Relaxed structures from a DFT study of interstitial Al at the Si core of the basal 90° Shockley partial in SiC (P63mc)

They can include metastable forms and reference structures, such as a clean host or a free molecule. Learned potentials proposed many of the starting structures, and made any amorphous part.

The defect in the dipole's cell (AlC448Si448, charge -1), relaxed in r2SCAN:
897
Lattice="19.5527 -20.1928 -1.5565 17.7566 20.1928 1.5522 0 0 12.3107" pbc="T T T"
Si 8.971 -2.389 -0.184
C 8.885 -5.508 -0.061
Si 24.414 -2.165 -0.096
C 17.605 -17.959 -0.006
Si 19.39 -17.339 -0.004
C 19.468 -15.447 -0.007
Si 15.962 -14.776 -0.005
Si 21.253 -14.824 -0.01
C 15.981 -12.891 -0.008
C 21.287 -12.924 -0.015
Si 14.211 -12.27 -0.007
Si 19.515 -12.29 -0.012
Si 24.854 -12.311 -0.023
C 14.202 -10.398 -0.01
C 19.514 -10.402 -0.014
C 24.86 -10.404 -0.02
Si 12.425 -9.792 -0.011
Si 17.736 -9.767 -0.012
Si 23.069 -9.773 -0.018
Si 28.432 -9.759 -0.022
C 12.403 -7.918 -0.017
C 17.703 -7.877 -0.013
C 23.042 -7.878 -0.019
C 28.442 -7.833 -0.021
Si 8.879 -7.358 -0.032
Si 14.161 -7.284 -0.012
Si 19.47 -7.249 -0.015
Si 24.818 -7.237 -0.02
Si 30.237 -7.204 -0.022
C 14.116 -5.408 -0.011
C 19.404 -5.361 -0.017
C 24.751 -5.364 -0.022
C 30.274 -5.293 -0.027
Si 10.638 -4.89 -0.019
Si 5.412 -4.817 -0.019
Si 15.858 -4.75 -0.011
Si 21.166 -4.718 -0.023
Si 26.532 -4.712 -0.047
Si 32.098 -4.68 -0.015
C 10.647 -3.059 -0.009
C 5.498 -2.93 -0.017
C 15.754 -2.859 -0.005
C 21.024 -2.821 -0.038
C 32.242 -2.776 -0.032
Si 13.975 -2.255 0
Si 3.8 -2.24 0.013
Si 19.225 -2.202 -0.02
Si 30.463 -2.094 -0.022
C 13.773 -0.367 0.025
C 19.027 -0.314 -0.01
C 36.037 -0.301 0
C 4.066 -0.347 0.075
Si 5.939 0.242 0.124
Si 11.984 0.228 0.069
Si 27.23 0.49 0.451
Si 9.403 0.203 1.202
Si 26.298 -1.911 1.271
C 8.072 -3.032 1.364
Si 25.111 0.389 1.404
C 8.967 2.095 1.413
C 20.25 -17.979 1.539
Si 16.761 -17.31 1.536
C 22.129 -15.467 1.531
C 16.826 -15.422 1.534
Si 23.926 -14.851 1.521
Si 18.599 -14.804 1.532
C 13.332 -12.87 1.534
C 18.629 -12.91 1.529
C 23.956 -12.942 1.519
Si 16.862 -12.276 1.53
Si 22.179 -12.3 1.525
C 11.546 -10.41 1.53
C 16.857 -10.396 1.529
C 22.182 -10.405 1.525
C 27.539 -10.41 1.516
Si 9.769 -9.812 1.528
Si 15.08 -9.776 1.529
Si 20.398 -9.77 1.526
Si 25.758 -9.755 1.518
C 9.759 -7.947 1.514
C 15.051 -7.894 1.526
C 20.366 -7.877 1.525
C 25.756 -7.837 1.517
Si 11.522 -7.328 1.528
Si 16.811 -7.259 1.527
Si 22.139 -7.246 1.52
Si 27.547 -7.172 1.516
C 6.257 -5.461 1.518
C 11.5 -5.467 1.529
C 16.752 -5.375 1.528
C 22.069 -5.362 1.519
C 27.55 -5.236 1.508
Si 8.028 -4.881 1.459
Si 13.231 -4.789 1.528
Si 18.504 -4.73 1.525
Si 23.836 -4.714 1.511
Si 29.423 -4.638 1.529
C 2.903 -2.874 1.544
C 13.156 -2.898 1.539
C 18.382 -2.836 1.526
C 23.634 -2.838 1.498
Si 6.376 -2.361 1.528
Si 11.389 -2.312 1.525
Si 16.588 -2.218 1.536
Si 21.86 -2.191 1.515
Si 33.178 -2.167 1.529
C 21.657 -0.299 1.523
C 33.403 -0.27 1.517
Si 19.87 0.325 1.534
Si 35.194 0.342 1.534
C 14.374 2.178 1.548
C 19.71 2.219 1.54
Si 5.19 2.797 1.545
Si 10.751 2.758 1.514
Si 16.146 2.821 1.544
Si 21.458 2.863 1.54
C 5.255 4.696 1.535
C 10.688 4.66 1.529
C 16.063 4.712 1.542
C 21.39 4.748 1.548
Si 7.06 5.309 1.507
Si 12.469 5.317 1.538
Si 17.835 5.353 1.544
C 7.079 7.229 1.523
C 12.444 7.227 1.539
C 17.796 7.249 1.545
C 28.425 7.322 1.55
Si 10.655 7.856 1.535
Si 16.013 7.869 1.543
Si 21.342 7.88 1.548
C 10.658 9.773 1.538
C 16.008 9.764 1.544
C 21.328 9.759 1.546
C 26.641 9.772 1.543
Si 14.23 10.403 1.543
Si 19.559 10.391 1.546
Si 24.865 10.376 1.544
C 24.863 12.245 1.538
C 14.256 12.309 1.545
C 19.574 12.283 1.547
Si 16.045 12.929 1.547
Si 21.349 12.893 1.545
C 21.394 14.776 1.546
C 29.811 -2.808 1.567
C 11.149 -0.422 1.591
C 1.362 -0.317 1.556
C 16.373 -0.332 1.555
Si 3.165 0.302 1.571
Si 14.558 0.284 1.58
Si 30.065 0.521 1.58
C 3.365 2.193 1.553
C 24.917 2.322 1.562
C 30.166 2.382 1.574
Si 31.914 2.943 1.555
Si 26.666 2.959 1.616
C 26.666 4.832 1.584
C 31.954 4.817 1.553
Si 23.148 5.39 1.556
Si 28.426 5.455 1.558
C 23.117 7.274 1.552
Si 26.649 7.909 1.554
C 16.107 14.823 1.55
Si 17.903 15.448 1.551
C 18.029 17.344 1.557
Si 16.286 17.996 1.553
C 6.749 -0.525 1.759
C 28.363 0.078 1.862
Al 28.308 -1.81 2.01
C 8.278 -0.529 2.472
Si 8.807 -2.36 2.906
Si 8.878 -7.345 3.048
C 8.874 -5.484 3.022
C 24.805 -5.299 3.046
Si 10.612 -4.835 3.05
Si 24.575 -2.104 2.989
C 24.33 -0.226 3.026
Si 22.517 0.363 3.049
Si 7.945 2.72 2.971
C 7.957 4.642 3.025
C 17.602 -17.958 3.078
Si 19.387 -17.338 3.077
C 19.466 -15.447 3.072
Si 15.963 -14.774 3.074
Si 21.25 -14.823 3.069
C 15.982 -12.891 3.07
C 21.285 -12.923 3.065
Si 14.211 -12.273 3.074
Si 19.513 -12.289 3.068
Si 24.856 -12.311 3.055
C 14.204 -10.402 3.071
C 19.514 -10.4 3.068
C 24.864 -10.401 3.058
Si 12.427 -9.797 3.068
Si 17.735 -9.768 3.068
Si 23.078 -9.761 3.06
Si 28.431 -9.754 3.056
C 12.41 -7.928 3.062
C 17.704 -7.877 3.067
C 23.062 -7.854 3.058
C 28.442 -7.825 3.059
Si 14.163 -7.285 3.064
Si 19.472 -7.247 3.064
Si 24.845 -7.202 3.052
Si 30.24 -7.204 3.072
C 14.119 -5.409 3.063
C 19.406 -5.36 3.065
C 30.28 -5.296 3.085
Si 5.412 -4.822 3.067
Si 15.858 -4.748 3.067
Si 21.169 -4.716 3.059
Si 32.117 -4.699 3.081
Si 26.601 -4.634 3.053
C 5.503 -2.944 3.075
C 10.57 -2.939 3.055
C 15.751 -2.855 3.073
C 21.027 -2.823 3.065
C 32.322 -2.809 3.119
C 26.477 -2.742 3.108
Si 3.795 -2.25 3.083
Si 13.966 -2.249 3.083
Si 19.228 -2.202 3.07
Si 30.614 -2.107 3.112
C 3.982 -0.351 3.113
C 13.687 -0.366 3.138
C 19.021 -0.316 3.069
C 36.03 -0.299 3.087
C 30.906 -0.219 3.067
Si 5.772 0.239 3.147
Si 0.526 0.322 3.101
Si 17.23 0.31 3.083
Si 32.631 0.384 3.082
C 6.075 2.13 3.068
C 11.658 2.12 3.085
C 17.059 2.204 3.081
C 22.337 2.25 3.081
C 32.753 2.278 3.092
Si 2.501 2.831 3.096
Si 13.448 2.783 3.088
Si 18.817 2.84 3.078
Si 24.074 2.905 3.09
Si 29.307 3.033 3.111
C 13.375 4.682 3.079
C 18.736 4.729 3.082
C 24.03 4.788 3.105
C 29.315 4.878 3.098
Si 9.76 5.281 3.063
Si 15.155 5.335 3.082
Si 20.499 5.369 3.085
Si 25.782 5.436 3.114
Si 31.085 5.453 3.091
C 9.759 7.209 3.072
C 15.121 7.238 3.082
C 20.461 7.259 3.086
C 25.768 7.306 3.097
Si 7.979 7.865 3.066
Si 13.333 7.862 3.081
Si 18.683 7.875 3.084
Si 23.993 7.895 3.09
Si 29.31 7.918 3.088
C 13.333 9.767 3.082
C 18.672 9.762 3.084
C 23.981 9.764 3.084
Si 11.554 10.421 3.078
Si 16.9 10.398 3.083
Si 22.211 10.384 3.084
C 11.573 12.343 3.081
C 16.922 12.296 3.086
C 22.216 12.265 3.083
Si 18.703 12.915 3.086
Si 23.989 12.863 3.076
Si 13.371 12.953 3.082
C 18.762 14.805 3.089
C 13.426 14.854 3.085
Si 20.546 15.424 3.087
Si 15.239 15.469 3.089
C 15.376 17.366 3.092
Si 18.929 17.978 3.098
Si 11.813 0.219 3.186
C 27.549 2.444 3.197
Si 27.944 0.665 3.53
Si 8.341 0.213 4.293
C 8.058 -3.011 4.497
Si 30.023 0.555 4.523
C 8.797 2.081 4.502
C 20.249 -17.978 4.615
C 22.129 -15.465 4.606
C 16.816 -15.431 4.613
Si 18.593 -14.809 4.612
Si 23.926 -14.849 4.596
C 13.324 -12.887 4.612
C 18.625 -12.914 4.608
C 23.956 -12.939 4.594
Si 16.858 -12.28 4.61
Si 22.18 -12.296 4.601
C 11.547 -10.411 4.608
C 16.855 -10.398 4.609
C 22.187 -10.397 4.601
C 27.538 -10.407 4.592
Si 9.769 -9.813 4.603
Si 15.079 -9.775 4.608
Si 20.404 -9.763 4.603
Si 25.758 -9.75 4.595
C 9.76 -7.949 4.587
C 15.051 -7.892 4.605
C 20.38 -7.864 4.602
C 25.756 -7.828 4.595
Si 11.521 -7.326 4.591
Si 16.811 -7.258 4.605
Si 22.157 -7.225 4.597
Si 27.544 -7.175 4.6
C 6.257 -5.467 4.599
C 11.498 -5.461 4.582
C 16.752 -5.374 4.606
C 22.102 -5.331 4.595
C 27.536 -5.245 4.604
Si 8.019 -4.872 4.558
Si 13.236 -4.8 4.602
Si 18.504 -4.729 4.604
Si 23.88 -4.664 4.585
Si 29.349 -4.603 4.596
C 2.906 -2.869 4.625
C 13.168 -2.92 4.61
C 18.379 -2.837 4.607
C 23.749 -2.768 4.578
C 29.385 -2.624 4.582
Si 11.406 -2.366 4.625
Si 6.38 -2.301 4.61
Si 16.589 -2.219 4.613
Si 21.906 -2.176 4.592
Si 33.204 -2.168 4.644
Si 27.339 -2.036 4.65
C 1.379 -0.318 4.649
C 16.387 -0.332 4.621
C 21.658 -0.295 4.58
C 33.415 -0.273 4.636
Si 14.583 0.286 4.638
Si 19.87 0.324 4.6
Si 35.198 0.343 4.635
Si 25.096 0.393 4.592
C 3.38 2.188 4.638
C 14.39 2.18 4.622
C 19.709 2.219 4.617
C 24.958 2.291 4.638
C 30.175 2.413 4.641
Si 10.682 2.686 4.598
Si 5.21 2.782 4.629
Si 16.155 2.824 4.62
Si 21.456 2.862 4.617
Si 31.92 2.951 4.632
C 10.655 4.621 4.609
C 5.262 4.687 4.615
C 16.068 4.714 4.62
C 21.389 4.748 4.625
C 31.956 4.822 4.628
Si 7.068 5.296 4.586
Si 12.451 5.298 4.615
Si 17.838 5.354 4.621
Si 23.142 5.405 4.631
Si 28.427 5.455 4.644
C 7.082 7.222 4.601
C 12.435 7.217 4.617
C 17.798 7.25 4.623
C 23.114 7.284 4.63
C 28.426 7.322 4.632
Si 10.653 7.858 4.612
Si 16.014 7.869 4.621
Si 21.34 7.883 4.626
Si 26.648 7.909 4.634
C 10.657 9.775 4.615
C 16.008 9.764 4.622
C 21.327 9.762 4.623
C 26.64 9.771 4.621
Si 14.231 10.405 4.62
Si 19.558 10.392 4.623
Si 24.866 10.378 4.621
C 24.864 12.25 4.615
C 14.255 12.312 4.623
C 19.573 12.283 4.625
Si 16.045 12.93 4.625
Si 21.347 12.893 4.623
C 16.108 14.824 4.629
C 21.393 14.775 4.624
Si 17.904 15.45 4.63
C 18.03 17.347 4.638
Si 16.286 17.997 4.64
C 6.598 -0.405 4.689
Si 3.193 0.297 4.671
Si 26.666 3 4.7
C 26.659 4.855 4.67
C 11.017 -0.536 4.835
C 26.884 -0.204 4.786
C 9.478 -0.556 5.514
Si 8.971 -2.389 5.971
C 19.465 -15.449 6.149
Si 21.251 -14.824 6.145
C 15.971 -12.905 6.147
C 21.286 -12.923 6.141
Si 14.205 -12.276 6.149
Si 19.513 -12.289 6.144
Si 24.854 -12.308 6.132
C 14.2 -10.403 6.146
C 19.516 -10.398 6.142
C 24.863 -10.398 6.134
Si 12.424 -9.793 6.146
Si 17.737 -9.766 6.144
Si 23.08 -9.755 6.138
Si 28.432 -9.758 6.132
C 12.403 -7.919 6.139
C 17.708 -7.875 6.143
C 23.067 -7.845 6.137
C 28.442 -7.832 6.135
Si 8.879 -7.358 6.123
Si 14.16 -7.284 6.144
Si 19.477 -7.243 6.141
Si 24.851 -7.194 6.133
Si 30.236 -7.202 6.133
C 8.885 -5.508 6.094
C 14.114 -5.408 6.145
C 19.415 -5.354 6.14
C 24.817 -5.283 6.131
C 30.267 -5.285 6.131
Si 10.637 -4.89 6.136
Si 5.412 -4.817 6.136
Si 15.856 -4.75 6.144
Si 21.18 -4.708 6.134
Si 32.092 -4.687 6.146
C 10.647 -3.058 6.145
C 5.499 -2.93 6.138
C 15.749 -2.859 6.149
C 21.046 -2.815 6.132
C 32.192 -2.781 6.147
Si 19.235 -2.201 6.142
Si 24.609 -2.115 6.132
Si 30.397 -2.101 6.135
C 24.222 -0.259 6.101
C 30.686 -0.212 6.116
Si 22.475 0.346 6.123
Si 32.53 0.375 6.148
C 11.684 2.121 6.14
Si 7.956 2.724 6.09
C 7.961 4.646 6.124
Si 9.76 5.285 6.143
C 9.759 7.212 6.149
Si 7.979 7.866 6.142
C 17.598 -17.963 6.152
Si 19.385 -17.342 6.153
Si 15.944 -14.795 6.15
Si 26.613 -4.615 6.159
C 26.556 -2.681 6.215
Si 13.972 -2.255 6.155
Si 3.802 -2.241 6.17
C 13.771 -0.367 6.18
C 4.067 -0.348 6.23
C 19.032 -0.315 6.151
C 36.042 -0.302 6.167
Si 11.983 0.228 6.224
Si 0.522 0.323 6.178
Si 17.225 0.309 6.164
C 6.106 2.139 6.184
C 17.058 2.203 6.162
C 22.34 2.243 6.152
C 32.721 2.262 6.17
C 27.52 2.357 6.242
Si 2.499 2.834 6.171
Si 13.46 2.795 6.152
Si 18.819 2.838 6.159
Si 24.065 2.927 6.16
Si 29.277 2.95 6.189
Si 34.5 2.871 6.169
C 13.379 4.689 6.154
C 18.737 4.727 6.161
C 24.026 4.799 6.168
C 29.297 4.824 6.18
Si 15.158 5.338 6.156
Si 20.5 5.367 6.164
Si 25.779 5.444 6.198
Si 31.068 5.427 6.168
C 15.123 7.24 6.158
C 20.461 7.258 6.165
C 25.766 7.311 6.179
Si 13.334 7.86 6.155
Si 18.683 7.874 6.162
Si 23.991 7.897 6.17
Si 29.309 7.919 6.168
C 13.335 9.765 6.157
C 18.672 9.762 6.162
C 23.981 9.765 6.162
Si 11.556 10.416 6.156
Si 16.9 10.397 6.162
Si 22.21 10.384 6.162
C 11.579 12.33 6.161
C 16.922 12.296 6.164
C 22.216 12.265 6.161
Si 13.375 12.947 6.166
Si 18.703 12.915 6.164
Si 23.99 12.86 6.156
C 13.435 14.843 6.175
C 18.762 14.806 6.168
Si 20.547 15.427 6.167
Si 15.244 15.465 6.174
C 15.392 17.361 6.191
Si 18.932 17.979 6.182
Si 5.94 0.242 6.279
Si 27.164 0.537 6.534
Si 9.403 0.204 7.357
C 8.073 -3.032 7.52
Si 8.028 -4.881 7.614
Si 25.071 0.523 7.563
C 8.967 2.095 7.568
C 20.249 -17.98 7.693
C 22.129 -15.467 7.685
C 16.815 -15.431 7.688
Si 23.926 -14.851 7.676
Si 18.591 -14.809 7.685
C 13.326 -12.883 7.689
C 18.625 -12.914 7.682
C 23.956 -12.94 7.672
Si 16.857 -12.282 7.684
Si 22.18 -12.296 7.678
C 11.546 -10.413 7.686
C 16.855 -10.399 7.681
C 22.187 -10.397 7.676
C 27.538 -10.411 7.67
Si 9.769 -9.812 7.684
Si 15.079 -9.778 7.683
Si 20.403 -9.763 7.68
Si 25.757 -9.753 7.673
C 9.759 -7.947 7.67
C 15.051 -7.895 7.68
C 20.379 -7.865 7.679
C 25.756 -7.832 7.673
Si 11.522 -7.328 7.683
Si 16.811 -7.259 7.681
Si 22.156 -7.227 7.676
Si 27.546 -7.187 7.676
C 6.257 -5.461 7.673
C 11.499 -5.467 7.684
C 16.751 -5.375 7.681
C 22.099 -5.333 7.673
C 27.551 -5.268 7.68
Si 13.229 -4.789 7.683
Si 18.502 -4.729 7.677
Si 23.875 -4.676 7.669
Si 29.383 -4.654 7.684
C 2.907 -2.875 7.701
C 13.154 -2.898 7.694
C 18.371 -2.837 7.674
C 23.746 -2.784 7.655
C 29.46 -2.757 7.689
Si 6.377 -2.361 7.683
Si 11.387 -2.312 7.68
Si 16.582 -2.219 7.688
Si 21.906 -2.18 7.669
Si 33.134 -2.172 7.696
Si 27.655 -2.089 7.742
C 11.149 -0.422 7.746
C 1.367 -0.318 7.714
C 16.37 -0.332 7.709
C 21.677 -0.296 7.681
C 33.387 -0.279 7.677
Si 3.167 0.302 7.728
Si 14.556 0.284 7.735
Si 19.879 0.324 7.692
Si 35.184 0.337 7.693
Si 29.938 0.395 7.702
C 3.367 2.193 7.709
C 14.374 2.178 7.703
C 19.718 2.218 7.697
C 30.094 2.29 7.728
C 24.911 2.379 7.714
Si 5.191 2.797 7.7
Si 10.751 2.758 7.669
Si 16.146 2.821 7.699
Si 21.467 2.858 7.698
Si 31.868 2.895 7.711
C 5.255 4.697 7.69
C 10.687 4.661 7.684
C 16.063 4.712 7.697
C 21.393 4.744 7.705
C 26.666 4.84 7.743
C 31.927 4.782 7.707
Si 7.06 5.309 7.662
Si 12.468 5.317 7.693
Si 17.836 5.353 7.699
Si 23.146 5.394 7.715
Si 28.427 5.454 7.716
C 7.079 7.23 7.678
C 12.443 7.227 7.695
C 17.796 7.249 7.7
C 23.116 7.276 7.71
C 28.425 7.32 7.706
Si 10.655 7.856 7.691
Si 16.013 7.868 7.699
Si 21.341 7.881 7.704
Si 26.649 7.911 7.713
C 10.658 9.773 7.694
C 16.008 9.763 7.7
C 21.328 9.76 7.701
C 26.642 9.773 7.7
Si 14.231 10.401 7.699
Si 19.559 10.391 7.701
Si 24.865 10.376 7.7
C 24.863 12.245 7.693
C 14.257 12.307 7.704
C 19.574 12.283 7.702
Si 16.046 12.927 7.705
Si 21.349 12.893 7.7
C 16.109 14.82 7.712
C 21.394 14.776 7.701
Si 17.905 15.447 7.711
C 18.033 17.343 7.722
Si 16.291 17.995 7.724
Si 26.667 2.979 7.777
C 6.75 -0.525 7.915
C 28.163 -0.238 7.898
C 8.279 -0.529 8.628
Si 8.807 -2.36 9.062
Si 7.945 2.72 9.127
C 17.596 -17.961 9.226
Si 19.383 -17.34 9.228
C 19.464 -15.448 9.224
Si 15.958 -14.779 9.228
Si 21.249 -14.824 9.221
C 15.98 -12.895 9.226
C 21.284 -12.924 9.216
Si 14.209 -12.276 9.227
Si 19.512 -12.289 9.219
Si 24.855 -12.313 9.209
C 14.203 -10.404 9.223
C 19.514 -10.4 9.217
C 24.863 -10.404 9.211
Si 12.427 -9.798 9.223
Si 17.735 -9.768 9.22
Si 23.079 -9.76 9.215
Si 28.433 -9.763 9.21
C 12.409 -7.929 9.216
C 17.704 -7.878 9.219
C 23.063 -7.851 9.215
C 28.443 -7.843 9.212
Si 8.878 -7.345 9.204
Si 14.163 -7.286 9.218
Si 19.472 -7.247 9.217
Si 24.848 -7.203 9.213
Si 30.234 -7.205 9.225
C 8.874 -5.484 9.177
C 14.118 -5.409 9.217
C 19.405 -5.36 9.215
C 24.812 -5.295 9.207
C 30.263 -5.289 9.237
Si 5.413 -4.823 9.223
Si 10.612 -4.835 9.205
Si 15.856 -4.748 9.221
Si 21.166 -4.715 9.208
Si 32.091 -4.695 9.232
Si 26.608 -4.626 9.209
C 5.505 -2.945 9.23
C 10.57 -2.939 9.211
C 15.747 -2.855 9.226
C 21.01 -2.825 9.185
C 32.194 -2.799 9.243
C 26.555 -2.693 9.182
Si 3.798 -2.25 9.239
Si 13.963 -2.249 9.237
Si 19.218 -2.204 9.208
Si 24.64 -2.13 9.171
Si 30.409 -2.112 9.246
C 19.019 -0.318 9.219
C 36.028 -0.301 9.239
C 24.405 -0.244 9.16
C 30.83 -0.247 9.197
Si 17.228 0.31 9.235
Si 22.544 0.351 9.206
Si 32.577 0.362 9.224
C 6.076 2.13 9.223
C 11.658 2.12 9.24
C 17.06 2.204 9.235
C 22.351 2.241 9.241
C 32.725 2.258 9.243
Si 13.448 2.783 9.243
Si 18.818 2.841 9.233
Si 34.498 2.872 9.24
C 7.957 4.642 9.18
C 13.374 4.682 9.234
C 18.736 4.729 9.237
C 29.303 4.847 9.25
Si 9.76 5.281 9.218
Si 15.155 5.335 9.237
Si 20.499 5.368 9.241
Si 31.073 5.434 9.247
C 9.759 7.209 9.228
C 15.121 7.238 9.237
C 20.461 7.258 9.241
Si 7.978 7.864 9.22
Si 13.333 7.861 9.236
Si 18.683 7.874 9.239
Si 23.993 7.894 9.249
Si 29.309 7.915 9.244
C 13.333 9.767 9.237
C 18.673 9.761 9.239
C 23.982 9.763 9.24
Si 11.554 10.421 9.233
Si 16.9 10.396 9.239
Si 22.211 10.383 9.24
C 11.572 12.344 9.236
C 16.924 12.294 9.242
C 22.217 12.265 9.238
Si 18.704 12.914 9.242
Si 23.989 12.862 9.232
Si 13.37 12.952 9.24
C 18.764 14.803 9.246
C 13.421 14.852 9.244
Si 20.548 15.423 9.244
Si 15.233 15.467 9.247
C 3.985 -0.352 9.269
C 13.685 -0.366 9.293
Si 5.773 0.239 9.303
Si 11.813 0.219 9.341
Si 0.524 0.321 9.255
C 27.534 2.358 9.325
Si 2.501 2.83 9.25
Si 24.075 2.915 9.271
Si 29.282 2.991 9.266
C 24.031 4.791 9.265
Si 25.784 5.434 9.277
C 25.769 7.304 9.255
C 15.349 17.366 9.253
Si 18.934 17.977 9.257
Si 27.882 0.538 9.636
Si 8.341 0.213 10.449
C 23.955 -12.941 10.749
C 27.538 -10.412 10.748
Si 25.755 -9.76 10.75
C 9.76 -7.949 10.742
Si 11.521 -7.326 10.746
Si 27.541 -7.197 10.746
C 11.498 -5.461 10.738
C 22.08 -5.347 10.747
C 27.528 -5.286 10.745
Si 8.019 -4.872 10.713
Si 23.851 -4.689 10.736
C 8.059 -3.011 10.653
C 23.652 -2.796 10.652
Si 21.857 -2.182 10.71
C 21.653 -0.298 10.723
Si 19.867 0.325 10.749
Si 29.987 0.543 10.664
C 8.798 2.081 10.658
Si 7.067 5.295 10.741
C 20.248 -17.977 10.766
C 22.128 -15.465 10.759
C 16.821 -15.427 10.767
Si 18.596 -14.807 10.764
Si 23.926 -14.85 10.751
C 13.327 -12.882 10.768
C 18.628 -12.913 10.76
Si 16.861 -12.277 10.762
Si 22.178 -12.3 10.753
C 11.547 -10.412 10.763
C 16.856 -10.396 10.76
C 22.183 -10.405 10.751
Si 9.77 -9.814 10.758
Si 15.079 -9.775 10.761
Si 20.4 -9.768 10.757
C 15.05 -7.892 10.758
C 20.371 -7.872 10.755
C 25.749 -7.845 10.751
Si 16.81 -7.259 10.758
Si 22.145 -7.237 10.754
C 6.258 -5.468 10.755
C 16.75 -5.375 10.759
Si 13.237 -4.8 10.757
Si 18.501 -4.731 10.755
Si 29.332 -4.612 10.772
C 2.906 -2.869 10.779
C 13.17 -2.92 10.766
C 18.375 -2.838 10.754
C 29.336 -2.643 10.802
Si 11.407 -2.366 10.781
Si 6.381 -2.302 10.766
Si 16.586 -2.219 10.764
Si 33.17 -2.17 10.76
Si 27.308 -2.114 10.818
C 6.598 -0.405 10.844
C 1.379 -0.318 10.802
C 16.386 -0.332 10.774
C 33.393 -0.276 10.77
Si 3.193 0.297 10.826
Si 14.583 0.286 10.793
Si 35.184 0.341 10.779
Si 25.121 0.372 10.777
C 3.38 2.187 10.792
C 14.389 2.18 10.776
C 19.708 2.219 10.77
C 24.966 2.272 10.801
C 30.158 2.395 10.792
Si 10.682 2.686 10.753
Si 5.21 2.782 10.784
Si 16.154 2.824 10.774
Si 21.457 2.86 10.776
Si 31.906 2.94 10.786
C 10.655 4.62 10.764
C 5.262 4.686 10.77
C 16.068 4.714 10.774
C 21.389 4.747 10.779
C 26.667 4.825 10.816
C 31.95 4.813 10.784
Si 12.452 5.297 10.77
Si 17.838 5.354 10.776
Si 23.143 5.401 10.794
Si 28.428 5.444 10.799
C 7.082 7.221 10.756
C 12.436 7.216 10.772
C 17.798 7.249 10.778
C 23.114 7.28 10.787
C 28.426 7.314 10.785
Si 10.653 7.855 10.767
Si 16.014 7.869 10.776
Si 21.34 7.882 10.781
Si 26.65 7.906 10.79
C 10.659 9.771 10.77
C 16.008 9.764 10.777
C 21.328 9.761 10.779
C 26.641 9.769 10.777
Si 14.231 10.404 10.775
Si 19.558 10.391 10.779
Si 24.867 10.377 10.777
C 24.864 12.249 10.77
C 14.256 12.31 10.777
C 19.574 12.281 10.78
Si 16.045 12.928 10.78
Si 21.348 12.892 10.779
C 16.107 14.822 10.783
C 21.394 14.774 10.78
Si 17.903 15.449 10.784
C 18.027 17.347 10.79
Si 16.28 17.995 10.788
Si 26.683 2.956 10.859
C 11.018 -0.536 10.991
C 26.895 -0.272 10.996
C 9.478 -0.556 11.67
C 26.202 -2.931 12.065
C 24.176 -0.278 12.223
Si 7.956 2.723 12.245
C 30.695 -0.189 12.27
Si 0.519 0.324 12.327
Si 17.223 0.31 12.317
Si 22.458 0.353 12.274
Si 32.537 0.383 12.292
C 6.106 2.139 12.34
C 11.684 2.121 12.296
C 17.056 2.203 12.315
C 22.33 2.247 12.31
C 32.732 2.271 12.321
Si 2.498 2.834 12.324
Si 13.46 2.795 12.307
Si 18.816 2.838 12.313
Si 24.074 2.898 12.334
Si 34.507 2.875 12.319
Si 29.286 2.96 12.349
C 7.961 4.645 12.279
C 13.379 4.688 12.31
C 18.735 4.727 12.315
C 24.029 4.783 12.325
C 29.305 4.833 12.335
Si 9.761 5.284 12.298
Si 15.158 5.338 12.312
Si 20.498 5.368 12.319
Si 25.784 5.427 12.349
Si 31.074 5.434 12.325
C 9.76 7.211 12.305
C 15.123 7.24 12.314
C 20.461 7.258 12.319
C 25.769 7.3 12.33
Si 7.979 7.864 12.298
Si 13.334 7.86 12.31
Si 18.683 7.874 12.317
Si 23.994 7.892 12.324
Si 29.31 7.917 12.322
C 13.335 9.765 12.312
C 18.672 9.762 12.317
C 23.982 9.762 12.317
Si 11.556 10.415 12.31
Si 16.9 10.397 12.317
Si 22.211 10.383 12.317
C 11.577 12.331 12.313
C 16.922 12.295 12.319
C 22.217 12.264 12.316
Si 13.373 12.95 12.317
Si 18.703 12.915 12.319
Si 23.99 12.859 12.311
C 13.43 14.847 12.321
C 18.762 14.805 12.322
Si 20.547 15.426 12.321
Si 15.238 15.467 12.321
C 15.372 17.364 12.321
Si 18.932 17.978 12.333
C 27.545 2.342 12.396
